Relaxed crystal structures

La2HfO5 (Pnma), relaxed in HSE06:
{"group": "Pnma", "cell": {"a": 11.167, "b": 3.932, "c": 11.9}, "sites": [["La", "4c", 0.1112, 0.25, 0.2217], ["La", "4c", 0.1322, 0.25, 0.5621], ["Hf", "4c", 0.1784, 0.25, 0.8822], ["O", "4c", 0.0111, 0.25, 0.8406], ["O", "4c", 0.2305, 0.25, 0.0457], ["O", "4c", 0.2636, 0.25, 0.3857], ["O", "4c", 0.2625, 0.25, 0.7328], ["O", "4c", 0.4968, 0.25, 0.1023]]}

HfAsSe (Immm), relaxed in HSE06:
{"group": "Immm", "cell": {"a": 3.652, "b": 5.194, "c": 12.683}, "sites": [["Hf", "4i", 0, 0, 0.3685], ["As", "4g", 0, 0.2356, 0], ["Se", "4j", 0.5, 0, 0.2111]]}

HfPS (Immm), relaxed in HSE06:
{"group": "Immm", "cell": {"a": 3.539, "b": 4.874, "c": 12.222}, "sites": [["Hf", "4i", 0, 0, 0.3664], ["P", "4g", 0, 0.2267, 0], ["S", "4j", 0.5, 0, 0.2131]]}

HfMoN2 (Pnma), relaxed in HSE06:
{"group": "Pnma", "cell": {"a": 5.447, "b": 3.009, "c": 10.457}, "sites": [["Hf", "4c", 0.0882, 0.25, 0.1518], ["Mo", "4c", 0.4313, 0.25, 0.9053], ["N", "4c", 0.1587, 0.25, 0.7561], ["N", "4c", 0.2781, 0.25, 0.503]]}

HfMoN2 (P63/mmc), relaxed in HSE06:
{"group": "P6_3/mmc", "cell": {"a": 3.1, "c": 10.469}, "sites": [["Hf", "2a", 0, 0, 0], ["Mo", "2d", "1/3", "2/3", 0.75], ["N", "4f", "1/3", "2/3", 0.1218]]}

HfMoN2 (P-6m2), relaxed in HSE06:
{"group": "P-6m2", "cell": {"a": 2.93, "c": 5.807}, "sites": [["Hf", "1a", 0, 0, 0], ["Mo", "1b", 0, 0, 0.5], ["N", "2h", "1/3", "2/3", 0.2749]]}
